Relaxed surfaces of RuBi11Te4La16 (I4/mmm)

Miller indices refer to the conventional cell with roughly a = 13.1 Å, c = 13.1 Å. A slab's termination, or an adsorbate's site, needn't be the most stable one. Unless it was free, the lattice is the bulk crystal's, which may come from another functional.

A (100) slab (22 Bi, 32 La, 2 Ru and 8 Te atoms), relaxed in RPBE with the first 32 atoms held:
64
Lattice="13.2945 0 0 0 13.2973 0 0 0 25.8882" pbc="T T F"
La 0 0 10.869
Bi 3.323 0 11.143
La 6.647 0 11.13
Bi 9.972 0 11.143
Te 0 3.326 11.146
La 3.324 3.324 11.144
Te 6.647 3.323 11.143
La 9.971 3.324 11.144
Bi 3.325 6.649 11.146
Bi 9.97 6.649 11.146
Te 0 9.971 11.146
La 3.324 9.973 11.144
Te 6.647 9.975 11.143
La 9.971 9.973 11.144
La 0 6.649 11.158
La 6.647 6.649 11.42
Bi 0 0 14.469
La 3.324 0 14.469
Bi 6.647 0 14.469
La 9.971 0 14.469
La 0 3.338 14.469
Bi 3.325 3.326 14.469
Bi 9.97 3.326 14.469
La 6.647 3.6 14.469
Bi 0 6.649 14.469
La 3.687 6.649 14.469
Ru 6.647 6.649 14.469
La 9.607 6.649 14.469
La 6.647 9.698 14.469
La 0 9.959 14.469
Bi 3.325 9.972 14.469
Bi 9.97 9.972 14.469
Bi 3.31 3.314 7.707
Bi 9.984 3.314 7.707
Bi 3.31 9.983 7.707
Bi 9.984 9.983 7.707
Bi 6.647 0 7.777
Bi 0 6.649 7.79
La 6.647 3.299 7.915
La 3.303 6.649 7.909
Bi 6.647 6.649 7.865
La 9.992 6.649 7.909
La 6.647 9.998 7.915
La 3.018 0 7.951
La 10.276 0 7.951
La 0 3.044 7.963
La 0 10.253 7.963
Ru 0 0 8.335
La 6.647 6.649 17.085
La 6.647 0 17.636
La 0 6.649 17.616
La 0 0 17.666
La 3.33 3.331 17.663
La 9.965 3.331 17.663
La 3.33 9.967 17.663
La 9.965 9.967 17.663
Te 6.647 3.325 17.84
Te 6.647 9.973 17.84
Te 0 3.327 17.878
Bi 3.331 6.649 17.945
Bi 9.964 6.649 17.945
Te 0 9.971 17.878
Bi 3.327 0 18
Bi 9.968 0 18

A (100) slab (22 Bi, 32 La, 2 Ru and 8 Te atoms), relaxed in RPBE with the first 33 atoms held:
64
Lattice="13.2945 0 0 0 13.2973 0 0 0 25.8882" pbc="T T F"
Bi 3.327 0 6.638
Bi 9.968 0 6.638
Bi 3.331 6.649 6.693
Bi 9.964 6.649 6.693
Te 0 3.327 6.76
Te 6.647 3.325 6.798
Te 0 9.971 6.76
Te 6.647 9.973 6.798
La 0 0 6.972
La 6.647 0 7.002
La 3.33 3.331 6.975
La 9.965 3.331 6.975
La 0 6.649 7.023
La 3.33 9.967 6.975
La 9.965 9.967 6.975
La 6.647 6.649 7.553
Bi 0 0 10.17
La 3.324 0 10.17
Bi 6.647 0 10.17
La 9.971 0 10.17
La 0 3.338 10.17
Bi 3.325 3.326 10.17
Bi 9.97 3.326 10.17
La 6.647 3.6 10.17
Bi 0 6.649 10.17
La 3.687 6.649 10.17
Ru 6.647 6.649 10.17
La 9.607 6.649 10.17
La 6.647 9.698 10.17
La 0 9.959 10.17
Bi 3.325 9.972 10.17
Bi 9.97 9.972 10.17
La 6.647 6.649 13.219
Bi 3.347 0 13.45
La 6.647 0 13.547
Bi 9.948 0 13.45
Te 0 3.343 13.465
La 3.331 3.33 13.519
Te 6.647 3.315 13.487
La 9.963 3.33 13.519
La 0 6.649 13.511
Bi 3.321 6.649 13.474
Bi 9.973 6.649 13.474
Te 0 9.955 13.465
La 3.331 9.967 13.519
Te 6.647 9.982 13.487
La 9.963 9.967 13.519
La 0 0 13.976
Ru 0 0 16.408
La 3.074 0 16.676
La 10.22 0 16.676
La 0 3.107 16.677
La 6.647 3.309 16.716
La 3.314 6.649 16.718
La 9.981 6.649 16.718
La 6.647 9.988 16.716
La 0 10.19 16.677
Bi 6.647 6.649 16.781
Bi 6.647 0 16.899
Bi 3.313 3.317 16.942
Bi 9.982 3.317 16.942
Bi 0 6.649 16.878
Bi 3.313 9.98 16.942
Bi 9.982 9.98 16.942

A (100) slab with N added as an adsorbate (22 Bi, 32 La, 1 N, 2 Ru and 8 Te atoms), relaxed in RPBE with the first 33 atoms held:
65
Lattice="13.2945 0 0 0 13.2973 0 0 0 25.8882" pbc="T T F"
Bi 3.327 0 6.638
Bi 9.968 0 6.638
Bi 3.331 6.649 6.693
Bi 9.964 6.649 6.693
Te 0 3.327 6.76
Te 6.647 3.325 6.798
Te 0 9.971 6.76
Te 6.647 9.973 6.798
La 0 0 6.972
La 6.647 0 7.002
La 3.33 3.331 6.975
La 9.965 3.331 6.975
La 0 6.649 7.023
La 3.33 9.967 6.975
La 9.965 9.967 6.975
La 6.647 6.649 7.553
Bi 0 0 10.17
La 3.324 0 10.17
Bi 6.647 0 10.17
La 9.971 0 10.17
La 0 3.338 10.17
Bi 3.325 3.326 10.17
Bi 9.97 3.326 10.17
La 6.647 3.6 10.17
Bi 0 6.649 10.17
La 3.687 6.649 10.17
Ru 6.647 6.649 10.17
La 9.607 6.649 10.17
La 6.647 9.698 10.17
La 0 9.959 10.17
Bi 3.325 9.972 10.17
Bi 9.97 9.972 10.17
La 6.647 6.649 13.219
Bi 9.941 0.034 13.441
Te 13.264 3.362 13.438
Te 0.038 9.988 13.445
La 3.291 3.283 13.538
Te 6.616 3.309 13.483
La 9.928 3.373 13.518
Bi 3.324 6.608 13.466
La 0.007 6.686 13.537
Bi 9.978 6.681 13.469
La 3.354 9.935 13.526
Te 6.685 9.984 13.477
La 10.023 10.003 13.544
Bi 3.294 13.263 13.467
La 6.624 13.292 13.562
La 13.244 0.041 13.965
N 12.58 0.908 16.256
La 10.332 0.163 16.682
La 13.151 3.084 16.665
La 6.582 3.281 16.724
La 3.338 6.523 16.722
Bi 6.667 6.627 16.748
La 10.009 6.735 16.729
La 6.788 9.987 16.724
La 0.277 10.246 16.833
Ru 0.283 12.54 16.821
La 3.077 13.037 16.763
Bi 3.233 3.173 16.931
Bi 0.027 6.736 16.889
Bi 3.555 9.795 16.89
Bi 10.069 10.068 16.893
Bi 6.616 13.287 16.885
Bi 9.861 3.438 16.955

A (100) slab with N added as an adsorbate (22 Bi, 32 La, 1 N, 2 Ru and 8 Te atoms), relaxed in RPBE with the first 33 atoms held:
65
Lattice="13.2945 0 0 0 13.2973 0 0 0 25.8882" pbc="T T F"
Bi 3.327 0 6.638
Bi 9.968 0 6.638
Bi 3.331 6.649 6.693
Bi 9.964 6.649 6.693
Te 0 3.327 6.76
Te 6.647 3.325 6.798
Te 0 9.971 6.76
Te 6.647 9.973 6.798
La 0 0 6.972
La 6.647 0 7.002
La 3.33 3.331 6.975
La 9.965 3.331 6.975
La 0 6.649 7.023
La 3.33 9.967 6.975
La 9.965 9.967 6.975
La 6.647 6.649 7.553
Bi 0 0 10.17
La 3.324 0 10.17
Bi 6.647 0 10.17
La 9.971 0 10.17
La 0 3.338 10.17
Bi 3.325 3.326 10.17
Bi 9.97 3.326 10.17
La 6.647 3.6 10.17
Bi 0 6.649 10.17
La 3.687 6.649 10.17
Ru 6.647 6.649 10.17
La 9.607 6.649 10.17
La 6.647 9.698 10.17
La 0 9.959 10.17
Bi 3.325 9.972 10.17
Bi 9.97 9.972 10.17
La 6.647 6.649 13.219
Te 0 3.457 13.403
Bi 3.368 13.291 13.432
Bi 9.926 13.291 13.432
La 3.34 3.321 13.523
Te 6.647 3.304 13.484
La 9.954 3.321 13.523
Bi 3.322 6.643 13.471
Bi 9.973 6.643 13.471
Te 0 10.02 13.521
La 3.301 9.97 13.538
Te 6.647 9.969 13.478
La 9.994 9.97 13.538
La 0 6.72 13.555
La 6.647 13.277 13.557
La 0 0.185 13.717
Ru 0 0.032 16.047
La 0 3.012 16.582
La 6.647 3.254 16.725
La 3.309 6.579 16.729
La 9.985 6.579 16.729
La 6.647 9.938 16.715
La 3.043 13.224 16.679
La 10.251 13.224 16.679
Bi 6.647 6.588 16.755
Bi 3.327 3.238 16.936
Bi 9.968 3.238 16.936
Bi 0 6.484 16.894
Bi 3.368 9.902 16.911
Bi 9.926 9.902 16.911
Bi 6.647 13.242 16.881
La 0 10.166 16.974
N 0 12.299 17.601

A (100) slab with N added as an adsorbate (22 Bi, 32 La, 1 N, 2 Ru and 8 Te atoms), relaxed in RPBE with the first 33 atoms held:
65
Lattice="13.2945 0 0 0 13.2973 0 0 0 25.8882" pbc="T T F"
Bi 3.327 0 6.638
Bi 9.968 0 6.638
Bi 3.331 6.649 6.693
Bi 9.964 6.649 6.693
Te 0 3.327 6.76
Te 6.647 3.325 6.798
Te 0 9.971 6.76
Te 6.647 9.973 6.798
La 0 0 6.972
La 6.647 0 7.002
La 3.33 3.331 6.975
La 9.965 3.331 6.975
La 0 6.649 7.023
La 3.33 9.967 6.975
La 9.965 9.967 6.975
La 6.647 6.649 7.553
Bi 0 0 10.17
La 3.324 0 10.17
Bi 6.647 0 10.17
La 9.971 0 10.17
La 0 3.338 10.17
Bi 3.325 3.326 10.17
Bi 9.97 3.326 10.17
La 6.647 3.6 10.17
Bi 0 6.649 10.17
La 3.687 6.649 10.17
Ru 6.647 6.649 10.17
La 9.607 6.649 10.17
La 6.647 9.698 10.17
La 0 9.959 10.17
Bi 3.325 9.972 10.17
Bi 9.97 9.972 10.17
La 6.647 6.649 13.219
Bi 3.37 0 13.436
Bi 9.924 0 13.436
La 3.323 3.322 13.526
Te 6.647 3.318 13.486
La 9.972 3.322 13.526
Te 0 3.362 13.453
La 0 6.649 13.536
Bi 3.324 6.649 13.469
Bi 9.97 6.649 13.469
Te 0 9.935 13.453
La 3.323 9.976 13.526
Te 6.647 9.979 13.486
La 9.972 9.976 13.526
La 6.647 0 13.563
La 0 0 13.698
Ru 0 0 16.136
La 3.038 0 16.701
La 10.257 0 16.701
La 0 3.017 16.705
La 6.647 3.305 16.723
La 3.302 6.649 16.723
La 9.992 6.649 16.723
La 6.647 9.992 16.723
La 0 10.28 16.705
Bi 6.647 6.649 16.756
Bi 6.647 0 16.883
Bi 3.321 3.322 16.932
Bi 9.973 3.322 16.932
Bi 0 6.649 16.862
Bi 3.321 9.976 16.932
Bi 9.973 9.976 16.932
N 0 0 17.909

A (100) slab (22 Bi, 32 La, 2 Ru and 8 Te atoms), relaxed in RPBE with the first 33 atoms held:
64
Lattice="13.2945 0 0 0 13.2973 0 0 0 25.8882" pbc="T T F"
Bi 3.327 0 6.638
Bi 9.968 0 6.638
Bi 3.331 6.649 6.693
Bi 9.964 6.649 6.693
Te 0 3.327 6.76
Te 6.647 3.325 6.798
Te 0 9.971 6.76
Te 6.647 9.973 6.798
La 0 0 6.972
La 6.647 0 7.002
La 3.33 3.331 6.975
La 9.965 3.331 6.975
La 0 6.649 7.023
La 3.33 9.967 6.975
La 9.965 9.967 6.975
La 6.647 6.649 7.553
Bi 0 0 10.17
La 3.324 0 10.17
Bi 6.647 0 10.17
La 9.971 0 10.17
La 0 3.338 10.17
Bi 3.325 3.326 10.17
Bi 9.97 3.326 10.17
La 6.647 3.6 10.17
Bi 0 6.649 10.17
La 3.687 6.649 10.17
Ru 6.647 6.649 10.17
La 9.607 6.649 10.17
La 6.647 9.698 10.17
La 0 9.959 10.17
Bi 3.325 9.972 10.17
Bi 9.97 9.972 10.17
La 6.647 6.649 13.219
Bi 3.342 13.292 13.45
Bi 9.951 13.292 13.449
La 6.647 0.001 13.522
Te 0 3.328 13.476
La 3.324 3.325 13.526
Te 6.647 3.316 13.478
La 9.97 3.325 13.526
Bi 3.322 6.645 13.477
Bi 9.972 6.645 13.477
La 0 6.653 13.518
Te -0.001 9.958 13.47
La 3.327 9.961 13.518
Te 6.646 9.982 13.48
La 9.966 9.96 13.517
La 13.293 13.261 13.853
Ru 13.291 13.092 16.462
La 0.001 3.321 16.7
La 6.648 3.326 16.701
La 3.306 6.65 16.722
La 9.988 6.649 16.722
La 6.647 9.978 16.704
La 13.292 10.646 16.707
La 3.18 13.259 16.681
La 10.116 13.257 16.68
Bi 6.647 6.639 16.784
Bi 6.647 0.01 16.879
Bi 0 6.639 16.866
Bi 3.342 9.978 16.941
Bi 9.95 9.977 16.941
Bi 3.31 3.297 16.964
Bi 9.987 3.295 16.963
